Relaxed point defects in Li3TaO4 (C2/c)

Each is one defect in a periodic cell, named by the atoms that it adds and removes. Nearby atoms may have rearranged, and its site needn't be the most stable one. Unless it was free, the lattice is the bulk crystal's, which may come from another functional.

O in place of one Li atom (Li47O65Ta16, charge +1), loosely relaxed in r2SCAN:
128
Lattice="-4.2656 0 -8.2578 8.4813 -8.4954 -0.0086 -8.4813 -8.4954 0.0086" pbc="T T T"
Li -2.092 -13.765 -7.309
O -4.244 -13.689 -7.325
O -4.243 -9.69 -7.26
Li -6.361 -9.551 -7.315
Li 2.193 -9.503 -7.329
O -8.486 -9.435 -7.327
O -0.111 -9.374 -7.347
Ta 0.188 -7.284 -7.332
O -2.125 -7.235 -7.25
O -8.48 -5.407 -7.278
O 0.006 -5.402 -7.317
Li -2.048 -5.178 -7.342
O -4.223 -5.076 -7.293
O -4.235 -1.123 -7.275
Li -4.376 -16.097 -7.235
Li -0.208 -11.902 -7.237
Li -8.653 -11.842 -7.226
O -2.231 -11.701 -7.153
Ta -4.115 -11.576 -7.212
O -6.494 -7.446 -7.173
O 2.031 -7.422 -7.172
Ta -8.377 -7.288 -7.219
O -2.216 -3.138 -7.16
Li -6.358 -13.771 -7.131
O -6.251 -11.7 -7.124
Li -2.146 -9.635 -7.137
Li -10.592 -9.526 -7.125
Li -4.624 -7.749 -7.071
O -10.484 -7.443 -7.116
Li -6.354 -5.307 -7.129
O -6.227 -3.166 -7.109
Ta -4.091 -2.991 -7.139
O -0.285 -7.429 -5.379
Li -0.061 -9.533 -5.312
O -8.607 -7.442 -5.252
Li -4.271 -5.277 -5.255
Li -4.255 -13.808 -5.233
Li -1.954 -11.917 -5.16
O -4.383 -11.705 -5.244
O 0.063 -11.662 -5.223
Ta 1.933 -11.521 -5.159
Li -8.499 -9.55 -5.245
Li 2.371 -7.621 -5.199
O -4.181 -7.427 -5.216
O 4.338 -7.435 -5.223
O 0.082 -3.196 -5.216
O -4.369 -3.142 -5.223
Ta -2.268 -15.797 -5.143
O -2.137 -13.913 -5.098
Li -0.064 -13.756 -5.072
Ta -6.515 -11.551 -5.148
O -6.386 -9.664 -5.11
O 2.07 -9.64 -5.127
Li -4.317 -9.528 -5.053
O -2.165 -9.379 -5.053
Li -6.284 -7.639 -5.135
O -2.164 -5.396 -5.102
Li -0.063 -5.256 -5.138
O -6.377 -5.167 -5.075
O 2.091 -5.178 -5.065
Li -1.92 -3.368 -5.148
O -2.13 -0.933 -5.06
Li 4.179 -9.478 -5.041
Ta -2.316 -7.268 -5.037
Li 0.128 -7.487 -3.345
O 2.113 -7.341 -3.263
O -2.09 -16.063 -3.19
O -6.368 -11.813 -3.197
Li -4.206 -11.754 -3.177
O 2.121 -11.829 -3.215
Li -8.425 -7.495 -3.172
O -2.136 -7.507 -3.161
O -6.355 -7.333 -3.153
Li -4.172 -3.248 -3.183
Li -2.298 -13.641 -3.091
O -2.091 -11.583 -3.149
Ta -1.986 -9.722 -3.084
Li -6.56 -9.372 -3.097
Li 1.938 -9.322 -3.106
Ta 2.268 -5.486 -3.096
Ta -6.219 -5.444 -3.107
Li -2.28 -5.109 -3.067
Li 0.012 -3.153 -3.096
O -2.08 -3.101 -3.146
Ta -1.966 -1.211 -3.089
O -4.339 -13.824 -3.037
O 0.128 -13.794 -3.006
Li 0.016 -11.714 -3.001
O -8.565 -9.565 -3.045
O 4.391 -9.555 -3.02
O -4.099 -9.534 -3.001
O -0.113 -9.488 -3.035
Li -4.318 -7.461 -2.984
Li 4.235 -7.458 -2.994
O 0.112 -5.378 -2.973
O -4.337 -5.314 -3.037
O 2.236 -9.824 -1.208
Li 6.4 -7.464 -1.178
O 1.985 -5.163 -1.154
Li 2.142 -3.151 -1.163
O -2.019 -13.806 -1.091
O 1.995 -13.798 -1.142
Li 2.158 -11.763 -1.125
Ta 4.071 -9.722 -1.067
O -6.263 -9.558 -1.094
O 6.263 -9.575 -1.136
O -2.247 -9.521 -1.134
Li -2.259 -7.419 -1.111
O -1.944 -5.406 -1.061
Li 4.418 -5.089 -1.059
O -0.007 -15.83 -0.99
Ta -0.141 -13.951 -1.042
O -4.242 -11.568 -0.991
O 4.312 -11.605 -0.966
Ta -4.387 -9.687 -1.027
Li 0.284 -9.574 -1.043
O 4.329 -7.595 -0.98
Li -6.42 -7.484 -0.951
Ta -0.072 -5.221 -1.01
Li -4.056 -5.125 -1.028
Li 0.173 -0.867 -1.036
Li -2.168 -11.754 -0.928
O -0.02 -11.81 -0.93
O -4.262 -7.555 -0.933
O -0.028 -3.273 -0.937
Li -2.182 -3.163 -0.9
O 0.206 -7.276 -0.6
O 1.556 -7.723 -0.299

O in place of one Li atom (Li47O65Ta16, charge +3), loosely relaxed in r2SCAN:
128
Lattice="-4.2656 0 -8.2578 8.4813 -8.4954 -0.0086 -8.4813 -8.4954 0.0086" pbc="T T T"
O -4.204 -5.213 -7.354
Li -2.083 -13.766 -7.306
O -4.228 -13.66 -7.324
O -4.24 -9.651 -7.265
Li -6.343 -9.495 -7.294
O -8.47 -9.42 -7.32
O -0.095 -9.412 -7.339
O -8.48 -5.407 -7.284
O -0.002 -5.382 -7.294
Li -2.075 -5.272 -7.337
O -4.235 -1.168 -7.292
Li -4.413 -16.097 -7.234
Li -8.675 -11.864 -7.222
Li -0.245 -11.866 -7.238
O -2.227 -11.654 -7.182
Ta -4.107 -11.56 -7.201
Li -10.6 -9.538 -7.155
Li 2.216 -9.474 -7.226
O -6.456 -7.429 -7.193
O 1.99 -7.439 -7.178
Ta -8.344 -7.287 -7.217
Ta 0.11 -7.247 -7.245
Li -6.351 -5.33 -7.153
O -2.238 -3.19 -7.19
Li -6.363 -13.784 -7.143
O -6.239 -11.687 -7.12
Li -4.471 -7.642 -7.091
O -10.484 -7.443 -7.114
O -1.994 -7.419 -7.068
O -6.225 -3.22 -7.131
Ta -4.104 -3.026 -7.135
Li -2.136 -9.552 -6.993
Li -4.254 -13.799 -5.251
Li -8.475 -9.542 -5.284
Li -0.034 -9.532 -5.276
O -8.62 -7.445 -5.253
O -0.154 -7.424 -5.276
Ta -2.269 -15.768 -5.164
Li -1.955 -11.89 -5.155
O -4.376 -11.685 -5.244
O 0.06 -11.673 -5.232
Ta 1.927 -11.561 -5.171
Ta -6.518 -11.535 -5.161
O 2.089 -9.666 -5.167
Li 2.313 -7.599 -5.238
O -4.162 -7.417 -5.176
O 4.333 -7.439 -5.232
Li -4.256 -5.3 -5.214
Li -1.938 -3.41 -5.16
O -4.367 -3.179 -5.235
O 0.084 -3.189 -5.2
O -2.145 -13.899 -5.108
Li -0.071 -13.75 -5.086
O -6.386 -9.658 -5.1
Li 4.143 -9.468 -5.064
O -2.15 -9.407 -5.054
Li -6.23 -7.621 -5.146
Ta -2.286 -7.257 -5.104
O -2.151 -5.386 -5.078
Li -0.059 -5.252 -5.082
O -6.379 -5.171 -5.067
O 2.122 -5.19 -5.069
O -2.136 -0.967 -5.086
Li -4.318 -9.492 -5.047
Li 0.067 -7.482 -3.336
O -2.117 -16.098 -3.198
O -6.363 -11.832 -3.194
O 2.108 -11.778 -3.204
Li -4.177 -11.733 -3.176
Li 1.916 -9.367 -3.25
Li -8.438 -7.485 -3.172
O -2.083 -7.547 -3.167
O 2.133 -7.339 -3.245
Ta -1.97 -1.211 -3.182
Li -2.288 -13.598 -3.089
O -2.103 -11.581 -3.15
Ta -1.999 -9.708 -3.117
O -0.097 -9.547 -3.052
Li -6.538 -9.356 -3.088
O -6.362 -7.332 -3.149
Ta -6.235 -5.455 -3.107
Ta 2.303 -5.432 -3.104
Li -2.334 -5.128 -3.078
Li -4.244 -3.229 -3.146
Li 0.005 -3.153 -3.097
O -2.13 -3.09 -3.115
O -4.316 -13.817 -3.037
O 0.126 -13.782 -3
Li -0.001 -11.703 -3.018
O -8.594 -9.576 -3.021
O -4.094 -9.535 -2.993
O 4.33 -9.525 -2.983
Li -4.293 -7.457 -3.021
Li 4.249 -7.437 -3.018
O 0.137 -5.389 -2.994
O -4.357 -5.297 -3.024
Li -2.317 -7.4 -1.184
O 1.987 -5.232 -1.153
O -2.014 -13.793 -1.08
O 2.001 -13.804 -1.134
Li 2.129 -11.862 -1.086
O -6.254 -9.566 -1.084
O 6.225 -9.609 -1.095
O -2.214 -9.525 -1.131
O 1.933 -9.196 -1.063
Li 6.375 -7.38 -1.127
O -1.942 -5.426 -1.085
Ta -0.075 -5.215 -1.054
Li 2.182 -3.167 -1.123
O -0.023 -15.817 -0.98
Ta -0.138 -13.934 -1.036
O -4.239 -11.569 -0.982
O 4.093 -11.497 -0.984
Ta -4.374 -9.691 -1.019
Li -0.16 -9.695 -1.026
Ta 4.328 -9.629 -1.018
O 1.681 -7.852 -1.029
O 0.336 -7.607 -0.985
O 4.298 -7.576 -0.953
Li -4.167 -5.191 -1.025
Li 4.435 -5.101 -1.042
O -0.059 -3.315 -0.964
Li 0.228 -0.831 -1.033
Li -2.19 -11.756 -0.931
O 0.007 -11.769 -0.928
Li -6.4 -7.473 -0.937
O -4.266 -7.548 -0.93
Li -2.205 -3.263 -0.933

O in place of one Li atom (Li47O65Ta16, charge -1), loosely relaxed in r2SCAN:
128
Lattice="-4.2656 0 -8.2578 8.4813 -8.4954 -0.0086 -8.4813 -8.4954 0.0086" pbc="T T T"
Li -4.488 -16.13 -7.415
O -4.233 -13.662 -7.394
O -4.252 -1.176 -7.376
Li -2.094 -13.74 -7.308
O -4.246 -9.678 -7.294
Li -6.313 -9.494 -7.301
Li 2.158 -9.49 -7.332
O -8.505 -9.396 -7.317
O -0.001 -9.419 -7.327
O -8.455 -5.39 -7.288
O -0.039 -5.393 -7.282
O -4.249 -5.172 -7.334
Li -2.097 -5.24 -7.339
Ta -4.119 -3.052 -7.269
Li -0.201 -11.881 -7.231
Li -8.694 -11.843 -7.201
O -2.228 -11.679 -7.16
Ta -4.115 -11.582 -7.166
Li -2.157 -9.551 -7.151
Li -4.434 -7.646 -7.241
O -6.48 -7.426 -7.151
O 1.997 -7.402 -7.198
Ta -8.366 -7.27 -7.202
Ta 0.115 -7.264 -7.241
Li -6.366 -5.292 -7.156
O -2.24 -3.174 -7.187
O -6.253 -11.699 -7.113
Li -10.636 -9.5 -7.104
O -10.483 -7.381 -7.121
O -2.017 -7.436 -7.134
O -6.251 -3.182 -7.134
Li -6.232 -13.839 -6.985
O 4.286 -7.881 -5.604
Li -0.027 -9.544 -5.267
O -0.146 -7.437 -5.274
Li -4.258 -5.277 -5.27
O -4.373 -3.167 -5.278
Ta -2.313 -15.683 -5.154
Li -1.934 -11.903 -5.162
O 0.088 -11.66 -5.224
O -4.414 -11.568 -5.235
Ta 1.964 -11.541 -5.177
Li -8.517 -9.527 -5.247
Li 2.258 -7.661 -5.165
Li -6.174 -7.621 -5.162
O -8.671 -7.422 -5.241
O -4.159 -7.423 -5.227
Ta -2.282 -7.282 -5.165
Li -1.968 -3.351 -5.17
O 0.048 -3.13 -5.223
O -1.96 -13.855 -5.12
Li -0.031 -13.74 -5.07
Ta -6.542 -11.52 -5.146
O 2.076 -9.66 -5.106
O -6.418 -9.625 -5.109
Li -4.321 -9.507 -5.097
O -2.142 -9.404 -5.067
O -2.156 -5.398 -5.117
O -6.368 -5.163 -5.073
Li -0.075 -5.214 -5.057
O -2.117 -0.93 -5.064
Li 4.182 -9.666 -4.991
O 1.953 -5.125 -5.048
O 4.255 -6.69 -4.693
O -2.113 -16.054 -3.204
O -6.374 -11.776 -3.181
O 2.153 -11.789 -3.21
Li -4.213 -11.713 -3.217
O -2.118 -11.556 -3.161
Li -8.434 -7.475 -3.184
O -2.118 -7.546 -3.201
Li 0.052 -7.478 -3.185
O -6.343 -7.313 -3.159
Li -4.184 -3.245 -3.164
O -2.119 -3.073 -3.152
Li -2.395 -13.542 -3.132
Ta -1.99 -9.68 -3.104
Li -6.541 -9.356 -3.103
Li 1.945 -9.357 -3.089
O 2.108 -7.322 -3.12
Ta -6.209 -5.432 -3.101
Ta 2.297 -5.432 -3.141
O -4.323 -5.296 -3.051
Li -2.292 -5.116 -3.098
Ta -1.966 -1.178 -3.123
O 0.167 -13.748 -3.031
Li 0.003 -11.665 -3.021
O -8.578 -9.546 -3.032
O -4.117 -9.52 -2.991
O -0.107 -9.55 -3.046
O 4.365 -9.538 -3.001
Li -4.233 -7.432 -3.008
O 0.1 -5.299 -3
Li -0.003 -3.197 -3.012
Li 4.264 -7.386 -2.876
O -4.358 -13.682 -2.845
O 2.012 -13.778 -1.15
Li 6.355 -7.414 -1.153
Ta -0.162 -13.891 -1.078
O -2.033 -13.78 -1.125
Li 2.096 -11.678 -1.115
O 2.222 -9.562 -1.089
O -6.272 -9.526 -1.094
O -2.257 -9.53 -1.13
O 6.221 -9.528 -1.147
Li -2.131 -7.439 -1.11
Ta -0.14 -5.456 -1.051
O -2.029 -5.306 -1.09
O 1.947 -5.288 -1.149
Li 2.122 -3.203 -1.144
Li 0.193 -0.867 -1.081
O -0.015 -15.795 -1.044
O 4.235 -11.578 -0.982
Ta -4.395 -9.665 -1.022
Ta 4.105 -9.693 -1.025
Li 0.174 -9.425 -1.022
Li 2.053 -7.483 -0.971
O -0.029 -7.341 -0.977
Li -4.052 -5.124 -1.03
Li 4.451 -5.023 -0.976
O -0.029 -3.314 -0.959
Li -2.168 -3.243 -0.965
O -0.011 -11.78 -0.943
Li -2.16 -11.702 -0.914
O -4.256 -11.539 -0.931
O 4.222 -7.558 -0.932
O -4.25 -7.532 -0.922
Li -6.416 -7.45 -0.945

O in place of one Li atom (Li47O65Ta16, charge -3), loosely relaxed in r2SCAN:
128
Lattice="-4.2656 0 -8.2578 8.4813 -8.4954 -0.0086 -8.4813 -8.4954 0.0086" pbc="T T T"
Li -2.092 -5.221 -7.358
Li -4.372 -16.147 -7.292
O -4.259 -13.705 -7.326
Li -2.102 -13.739 -7.332
Li -6.301 -9.479 -7.329
O -0.021 -9.459 -7.332
Li 2.156 -9.531 -7.341
O -8.514 -9.419 -7.31
Ta 0.069 -7.304 -7.286
O -8.481 -5.398 -7.281
O -0.038 -5.419 -7.299
O -4.166 -5.147 -7.295
Ta -4.098 -3.069 -7.272
O -4.254 -1.161 -7.263
Li -0.183 -11.892 -7.235
Li -8.682 -11.842 -7.21
O -2.247 -11.706 -7.169
Ta -4.141 -11.531 -7.231
O -4.217 -9.664 -7.184
O 1.97 -7.439 -7.228
Ta -8.382 -7.281 -7.193
Li -6.296 -5.351 -7.176
Li -6.406 -13.799 -7.119
O -6.232 -11.698 -7.13
Li -10.623 -9.552 -7.109
Li -2.135 -9.56 -7.12
O -2.011 -7.488 -7.076
O -10.474 -7.427 -7.132
O -6.242 -3.234 -7.122
O -2.217 -3.132 -7.127
Li -4.587 -7.701 -6.968
O -6.569 -7.457 -6.894
Li 2.407 -7.689 -5.392
O 4.381 -7.45 -5.402
O -4.38 -11.724 -5.253
Li -0.02 -9.59 -5.281
O -0.142 -7.474 -5.285
O 0.077 -3.152 -5.253
Ta -2.269 -15.766 -5.152
Li -4.356 -13.82 -5.174
O 0.094 -11.704 -5.218
Ta 1.99 -11.569 -5.173
O 2.096 -9.693 -5.177
Li -8.477 -9.564 -5.246
O -8.671 -7.428 -5.206
Li -4.22 -5.278 -5.226
Li -1.933 -3.362 -5.17
O -4.39 -3.206 -5.244
O -2.157 -13.886 -5.075
Li -1.985 -11.877 -5.144
Ta -6.518 -11.581 -5.093
O -6.375 -9.67 -5.087
Li 4.197 -9.512 -5.119
O -4.147 -7.436 -5.117
Ta -2.258 -7.303 -5.139
O -2.123 -5.42 -5.089
Li -0.038 -5.223 -5.063
O -2.137 -0.923 -5.063
Li -0.068 -13.738 -5.031
Li -4.285 -9.563 -5.023
O -2.147 -9.455 -5.023
Li -6.245 -7.691 -5.041
O -6.374 -5.202 -5.036
O 2.04 -5.154 -5.043
O 2.542 -7.429 -3.646
Li 0.064 -7.642 -3.388
O -2.154 -16.055 -3.185
O 2.135 -11.839 -3.194
O -6.351 -11.717 -3.186
O -2.057 -7.594 -3.171
Li -4.149 -3.268 -3.189
O -2.099 -3.078 -3.184
Li -4.287 -11.815 -3.146
O -2.108 -11.598 -3.125
O -0.074 -9.582 -3.071
Li -6.548 -9.453 -3.084
Li 2.063 -9.242 -3.143
Li -8.429 -7.494 -3.144
O -6.351 -7.344 -3.108
Ta -6.205 -5.451 -3.071
Li -2.028 -5.062 -3.075
Ta -1.977 -1.204 -3.098
O -4.42 -13.813 -2.983
O 0.136 -13.809 -2.992
Li -2.429 -13.612 -3.049
Li 0.044 -11.675 -2.976
Ta -1.945 -9.718 -3.041
O 4.384 -9.596 -3.014
O -8.578 -9.535 -3.04
O -4.115 -9.532 -2.981
Li -4.25 -7.466 -3.03
Li 4.297 -7.399 -2.961
Ta 2.137 -5.708 -3.035
O -4.33 -5.323 -3.023
O 0.087 -5.143 -3.042
Li 0.035 -3.222 -2.932
O 1.076 -7.038 -1.95
Li -2.252 -7.295 -1.226
Li 2.082 -3.172 -1.197
O -2.04 -13.819 -1.085
O 1.984 -13.809 -1.121
Li 2.101 -11.696 -1.119
O 2.24 -9.7 -1.114
O -2.298 -9.608 -1.108
O 6.268 -9.564 -1.144
O -6.274 -9.53 -1.08
Li 6.341 -7.462 -1.091
O -1.949 -5.264 -1.138
Li -3.922 -5.091 -1.05
O 2.038 -5.049 -1.09
O -0.017 -15.844 -0.992
Ta -0.168 -13.949 -1.024
O -4.264 -11.567 -0.953
O 4.282 -11.608 -0.981
Ta -4.387 -9.691 -1.019
Ta 4.091 -9.722 -1.046
Li 0.633 -8.644 -1.004
O 4.297 -7.62 -0.958
Li -6.43 -7.499 -0.955
Ta -0.02 -5.686 -1.001
Li 4.148 -5.063 -1.046
Li -2.085 -3.307 -0.959
Li 0.151 -0.932 -1.026
O -0.018 -11.859 -0.93
Li -2.207 -11.758 -0.92
O -4.211 -7.551 -0.916
O -0.014 -3.229 -0.918
O -0.613 -7.356 -0.427

O in place of one Li atom (Li47O65Ta16, charge +2, atomic moments summing to 0.9 μB), loosely relaxed in r2SCAN:
128
Lattice="-4.2656 0 -8.2578 8.4813 -8.4954 -0.0086 -8.4813 -8.4954 0.0086" pbc="T T T"
Li -2.087 -13.762 -7.307
O -4.234 -13.666 -7.326
O -4.251 -9.657 -7.26
Li -6.333 -9.501 -7.288
O -8.469 -9.419 -7.319
O -0.094 -9.416 -7.332
O -8.475 -5.408 -7.284
O -0.012 -5.386 -7.29
Li -2.077 -5.284 -7.337
O -4.198 -5.207 -7.345
O -4.238 -1.17 -7.299
Li -4.426 -16.091 -7.236
Li -8.673 -11.868 -7.22
Li -0.252 -11.858 -7.239
O -2.232 -11.659 -7.184
Ta -4.116 -11.546 -7.197
Li -10.598 -9.536 -7.16
Li 2.203 -9.467 -7.231
O -6.448 -7.427 -7.189
O 1.979 -7.439 -7.183
Ta -8.336 -7.291 -7.212
Ta 0.089 -7.257 -7.224
Li -6.34 -5.331 -7.156
O -2.237 -3.187 -7.185
Li -6.375 -13.783 -7.14
O -6.244 -11.687 -7.12
Li -4.432 -7.65 -7.106
O -10.475 -7.442 -7.118
O -6.224 -3.222 -7.133
Ta -4.105 -3.031 -7.144
Li -2.153 -9.529 -7.011
O -1.995 -7.415 -7.031
Li -4.258 -13.792 -5.257
Li -8.468 -9.543 -5.279
Li -0.037 -9.533 -5.265
O -8.619 -7.443 -5.251
O -0.129 -7.422 -5.253
O 4.342 -7.441 -5.25
Ta -2.268 -15.768 -5.171
Li -1.967 -11.879 -5.156
O -4.373 -11.686 -5.243
O 0.06 -11.681 -5.236
Ta 1.924 -11.56 -5.172
Ta -6.516 -11.537 -5.154
O 2.089 -9.672 -5.168
Li 2.3 -7.587 -5.242
O -4.157 -7.414 -5.162
Li -4.251 -5.303 -5.211
Li -1.933 -3.407 -5.155
O -4.366 -3.179 -5.239
O 0.081 -3.179 -5.201
O -2.143 -13.898 -5.111
Li -0.071 -13.75 -5.085
O -6.387 -9.652 -5.099
Li 4.138 -9.465 -5.069
O -2.155 -9.411 -5.052
Li -6.207 -7.632 -5.146
Ta -2.273 -7.255 -5.101
O -2.15 -5.379 -5.059
Li -0.055 -5.251 -5.077
O -6.374 -5.171 -5.067
O 2.111 -5.163 -5.085
O -2.136 -0.966 -5.086
Li -4.316 -9.496 -5.047
Li 0.084 -7.498 -3.316
O 2.149 -7.33 -3.32
O -2.117 -16.093 -3.2
O -6.363 -11.818 -3.196
O 2.111 -11.788 -3.206
Li -4.188 -11.739 -3.18
Li 1.911 -9.33 -3.24
O -2.074 -7.558 -3.152
Li -8.437 -7.486 -3.168
Ta -1.974 -1.205 -3.179
Li -2.303 -13.596 -3.09
O -2.113 -11.587 -3.149
Ta -1.989 -9.709 -3.117
O -0.1 -9.572 -3.065
Li -6.527 -9.369 -3.091
O -6.36 -7.333 -3.146
Ta -6.234 -5.457 -3.106
Ta 2.29 -5.47 -3.13
Li -2.326 -5.125 -3.068
Li -4.245 -3.224 -3.141
Li 0.015 -3.155 -3.089
O -2.131 -3.084 -3.11
O -4.322 -13.819 -3.046
O 0.131 -13.786 -3
Li -0.006 -11.7 -3.017
O -8.597 -9.573 -3.013
O -4.103 -9.534 -2.989
O 4.335 -9.526 -2.99
Li -4.282 -7.461 -3.023
Li 4.234 -7.436 -3.03
O 0.134 -5.372 -3
O -4.355 -5.296 -3.018
Li -2.297 -7.413 -1.184
O 1.995 -5.235 -1.162
O -2.018 -13.795 -1.084
O 2.001 -13.804 -1.134
Li 2.121 -11.853 -1.081
O -6.251 -9.562 -1.079
O 6.209 -9.601 -1.097
O -2.216 -9.537 -1.13
O 1.947 -9.211 -1.082
Li 6.361 -7.381 -1.112
O -1.934 -5.43 -1.083
Ta -0.058 -5.239 -1.052
Li 2.181 -3.178 -1.144
O -0.023 -15.817 -0.982
Ta -0.141 -13.935 -1.031
O -4.244 -11.571 -0.977
O 4.088 -11.493 -0.984
Ta -4.371 -9.692 -1.022
Li -0.137 -9.678 -1.029
Ta 4.293 -9.614 -1.017
O 1.681 -7.854 -1.017
O 0.322 -7.595 -0.982
Li -4.164 -5.194 -1.023
Li 4.413 -5.116 -1.047
O -0.054 -3.324 -0.964
Li 0.233 -0.826 -1.033
Li -2.194 -11.754 -0.931
O 0.004 -11.776 -0.93
O 4.294 -7.568 -0.945
Li -6.396 -7.473 -0.936
O -4.257 -7.546 -0.928
Li -2.197 -3.258 -0.933

O in place of one Li atom (Li47O65Ta16, charge -2, atomic moments summing to 0.9 μB), loosely relaxed in r2SCAN:
128
Lattice="-4.2656 0 -8.2578 8.4813 -8.4954 -0.0086 -8.4813 -8.4954 0.0086" pbc="T T T"
Li -2.082 -5.238 -7.354
Li -4.415 -16.129 -7.26
O -4.256 -13.702 -7.325
Li -2.097 -13.746 -7.327
Li -6.303 -9.484 -7.325
O -0.02 -9.452 -7.332
Li 2.151 -9.52 -7.332
O -8.504 -9.416 -7.309
Ta 0.073 -7.304 -7.286
O -8.479 -5.399 -7.282
O -0.031 -5.417 -7.3
O -4.177 -5.163 -7.318
Ta -4.1 -3.056 -7.255
O -4.253 -1.16 -7.269
Li -8.689 -11.852 -7.21
Li -0.183 -11.886 -7.235
O -2.239 -11.708 -7.169
Ta -4.127 -11.538 -7.235
O -4.214 -9.664 -7.227
O 1.973 -7.437 -7.204
Ta -8.371 -7.28 -7.199
Li -6.313 -5.326 -7.162
Li -6.396 -13.804 -7.125
O -6.229 -11.698 -7.126
Li -10.621 -9.548 -7.111
Li -2.126 -9.55 -7.137
O -2.006 -7.472 -7.071
O -10.478 -7.429 -7.125
O -6.24 -3.226 -7.116
O -2.221 -3.144 -7.133
Li -4.502 -7.687 -7.008
O -6.527 -7.437 -6.992
O -4.373 -11.706 -5.258
Li -0.019 -9.58 -5.278
Li 2.34 -7.661 -5.324
O -0.133 -7.464 -5.275
O 4.355 -7.441 -5.331
Ta -2.273 -15.777 -5.156
Li -4.325 -13.805 -5.206
Li -1.977 -11.876 -5.151
O 0.092 -11.7 -5.215
Ta 1.983 -11.563 -5.164
Li -8.484 -9.558 -5.247
O -8.649 -7.428 -5.224
Li -4.223 -5.28 -5.224
Li -1.933 -3.366 -5.167
O -4.385 -3.208 -5.25
O 0.087 -3.16 -5.25
O -2.153 -13.894 -5.082
Ta -6.511 -11.557 -5.113
O -6.372 -9.657 -5.096
O 2.095 -9.685 -5.148
Li 4.185 -9.506 -5.095
Li -6.228 -7.654 -5.084
O -4.143 -7.436 -5.134
Ta -2.252 -7.297 -5.139
O -2.123 -5.414 -5.089
Li -0.034 -5.231 -5.074
O -2.137 -0.92 -5.065
Li -0.067 -13.742 -5.038
Li -4.285 -9.545 -5.03
O -2.143 -9.449 -5.028
O -6.371 -5.2 -5.041
O 2.068 -5.155 -5.034
O 2.433 -7.391 -3.517
Li 0.02 -7.626 -3.359
O -2.138 -16.056 -3.19
Li -4.259 -11.78 -3.16
O 2.138 -11.841 -3.193
O -6.339 -11.747 -3.196
O -2.055 -7.587 -3.172
Li -8.43 -7.491 -3.159
Li -4.155 -3.26 -3.187
O -2.098 -3.079 -3.182
Li -2.386 -13.61 -3.066
O -2.114 -11.6 -3.127
Ta -1.959 -9.721 -3.054
Li -6.542 -9.407 -3.088
Li 2.011 -9.276 -3.109
O -6.348 -7.345 -3.121
Ta -6.203 -5.456 -3.074
Li -2.11 -5.069 -3.082
Ta -1.975 -1.204 -3.095
O -4.405 -13.793 -3.003
O 0.137 -13.813 -2.993
Li 0.038 -11.684 -2.973
O -0.083 -9.592 -3.045
O 4.384 -9.582 -3.013
O -8.574 -9.544 -3.042
O -4.115 -9.538 -2.983
Li -4.251 -7.465 -3.032
Li 4.283 -7.413 -2.97
Ta 2.175 -5.61 -3.041
O -4.324 -5.324 -3.024
O 0.114 -5.155 -3.032
Li 0.026 -3.205 -2.963
O 0.982 -7.171 -1.832
Li -2.259 -7.332 -1.221
Li 2.088 -3.155 -1.19
O -2.039 -13.817 -1.085
O 1.987 -13.814 -1.124
Li 2.126 -11.716 -1.116
O 2.24 -9.725 -1.11
O -2.293 -9.589 -1.112
O 6.274 -9.567 -1.144
O -6.273 -9.541 -1.079
Li 6.349 -7.467 -1.095
O -1.943 -5.27 -1.122
O 2.033 -5.055 -1.116
O -0.018 -15.845 -0.983
Ta -0.164 -13.954 -1.028
O -4.256 -11.567 -0.951
O 4.292 -11.605 -0.983
Ta -4.386 -9.693 -1.016
Ta 4.089 -9.719 -1.047
Li 0.488 -8.938 -1.017
O 4.306 -7.614 -0.961
Ta -0.026 -5.6 -1.026
Li -3.953 -5.091 -1.043
Li 4.254 -5.064 -1.042
Li 0.15 -0.896 -1.028
O -0.018 -11.86 -0.932
Li -2.194 -11.753 -0.918
O -4.228 -7.551 -0.92
Li -6.425 -7.495 -0.944
Li -2.103 -3.283 -0.949
O -0.017 -3.282 -0.917
O -0.55 -7.375 -0.508
